Relaxed surfaces of MoV2 (P-3m1)

Miller indices refer to the conventional cell with roughly a = 4.2 Å, c = 2.7 Å. A slab's termination, or an adsorbate's site, needn't be the most stable one. Unless it was free, the lattice is the bulk crystal's, which may come from another functional.

A (01-11) slab (7 Mo and 14 V atoms), relaxed in r2SCAN:
21
Lattice="4.2219 0 0 -2.1109 4.558 0 0 0 27.7616" pbc="T T F"
Mo 0 0.04 7.388
V 2.111 1.543 7.412
V 0 3.142 7.476
V 2.111 0.159 9.537
Mo 0 1.649 9.532
V 2.111 3.151 9.486
V 0 0.192 11.664
V 2.111 1.78 11.732
Mo 0 3.263 11.706
V 0 1.811 13.844
Mo 2.111 0.317 13.881
V 2.111 3.382 13.917
V 0 3.412 16.03
V 0 0.442 16.098
Mo 2.111 1.929 16.055
V 2.111 0.475 18.225
Mo 2.111 3.544 18.229
V 0 2.041 18.275
V 2.111 2.051 20.286
V 0 3.649 20.349
Mo 0 0.594 20.373

A (11-20) slab (7 Mo and 14 V atoms), relaxed in r2SCAN:
21
Lattice="2.7216 0 0 0 7.3125 0 0 0 27.2457" pbc="T T F"
Mo 0 0 7.362
V 1.882 2.421 7.384
V 0.84 4.891 7.384
V 0.888 1.203 9.383
Mo 0 3.656 9.401
V 1.834 6.11 9.383
Mo 0 0 11.525
V 1.87 2.434 11.519
V 0.852 4.878 11.519
V 0.861 1.222 13.623
Mo 0 3.656 13.623
V 1.861 6.091 13.623
Mo 0 0 15.72
V 1.87 2.434 15.727
V 0.852 4.878 15.727
Mo 0 3.656 17.844
V 0.888 1.203 17.863
V 1.834 6.11 17.863
Mo 0 0 19.884
V 1.882 2.421 19.861
V 0.84 4.891 19.861

A (10-10) slab (4 Mo and 8 V atoms), relaxed in r2SCAN:
12
Lattice="2.7216 0 0 0 4.2219 0 0 0 27.9863" pbc="T T F"
V 1.752 0 7.463
Mo 2.696 2.111 8.525
V 0.874 0 9.668
V 1.849 2.111 10.963
Mo 0.005 0 12.162
V 0.863 2.111 13.367
V 1.859 0 14.619
Mo 2.717 2.111 15.824
V 0.872 0 17.023
V 1.847 2.111 18.319
Mo 0.025 0 19.461
V 0.969 2.111 20.523

A (21-30) slab (10 Mo and 20 V atoms), relaxed in r2SCAN:
30
Lattice="2.7216 0 0 0 11.1701 0 0 0 27.9388" pbc="T T F"
V 1.867 10.25 7.508
Mo 2.7 7.958 7.831
V 0.82 5.591 8.306
V 1.828 3.251 8.676
Mo 0.023 0.825 9.129
V 0.921 9.581 9.597
V 1.841 7.185 10.055
Mo 2.706 4.785 10.512
V 0.863 2.385 10.922
V 1.859 0.011 11.446
Mo 0.008 8.781 11.92
V 0.862 6.389 12.364
V 1.867 3.992 12.817
Mo 2.721 1.607 13.271
V 0.867 10.383 13.731
V 1.855 7.968 14.208
Mo 0.001 5.573 14.668
V 0.855 3.189 15.122
V 1.86 0.792 15.575
Mo 2.713 9.57 16.019
V 0.862 7.17 16.492
V 1.859 4.796 17.017
Mo 0.016 2.396 17.427
V 0.881 11.165 17.883
V 1.801 8.769 18.342
Mo 2.698 6.356 18.81
V 0.893 3.93 19.263
V 1.902 1.59 19.633
Mo 0.022 10.393 20.108
V 0.855 8.101 20.431

A (12-31) slab (10 Mo and 20 V atoms), relaxed in r2SCAN:
30
Lattice="5.0231 0 0 -1.1749 6.7876 0 0 0 25.7164" pbc="T T F"
V 1.181 2.173 7.476
V 2.386 4.56 7.524
Mo 3.785 6.698 7.473
Mo 3.493 1.921 8.529
V -0.209 4.173 8.516
V 1.027 6.498 8.592
V 3.352 6.11 9.735
V 0.729 1.61 9.751
Mo 2.04 3.864 9.782
V 3.056 1.224 11.003
V 4.308 3.546 11.016
Mo 0.579 5.78 11.04
V 1.604 3.141 12.222
Mo 0.285 0.918 12.251
V 2.833 5.47 12.263
V 2.544 0.629 13.495
Mo 3.863 2.852 13.466
V 0.14 5.088 13.453
V 4.863 0.224 14.701
V 1.092 2.546 14.713
Mo 2.394 4.777 14.676
Mo 0.933 6.693 15.935
V 3.419 2.16 15.965
V -0.379 4.448 15.982
V 1.946 4.06 17.125
Mo 0.655 1.849 17.188
V 3.182 6.384 17.2
V 2.967 1.597 18.24
Mo 4.211 3.86 18.244
V 0.587 5.997 18.192

A (01-12) slab (10 Mo and 20 V atoms), relaxed in r2SCAN:
30
Lattice="4.2219 0 0 0 7.8026 0 0 0 26.8115" pbc="T T F"
V 2.111 7.494 7.605
Mo 0 1.128 7.781
V 2.111 2.458 8.169
V 0 3.987 8.617
Mo 2.111 5.327 8.994
V 0 6.809 9.313
V 2.111 0.485 9.849
Mo 0 1.942 10.233
V 2.111 3.394 10.61
V 0 4.874 11.116
Mo 2.111 6.299 11.514
V 0 7.731 11.895
V 2.111 1.42 12.381
Mo 0 2.852 12.767
V 2.111 4.291 13.149
V 0 5.78 13.662
Mo 2.111 7.22 14.045
V 0 0.849 14.431
V 2.111 2.341 14.917
Mo 0 3.773 15.297
V 2.111 5.198 15.696
V 0 6.677 16.202
Mo 2.111 0.327 16.578
V 0 1.784 16.962
V 2.111 3.262 17.498
Mo 0 4.745 17.818
V 2.111 6.085 18.194
V 0 7.614 18.642
Mo 2.111 1.141 19.031
V 0 2.578 19.206
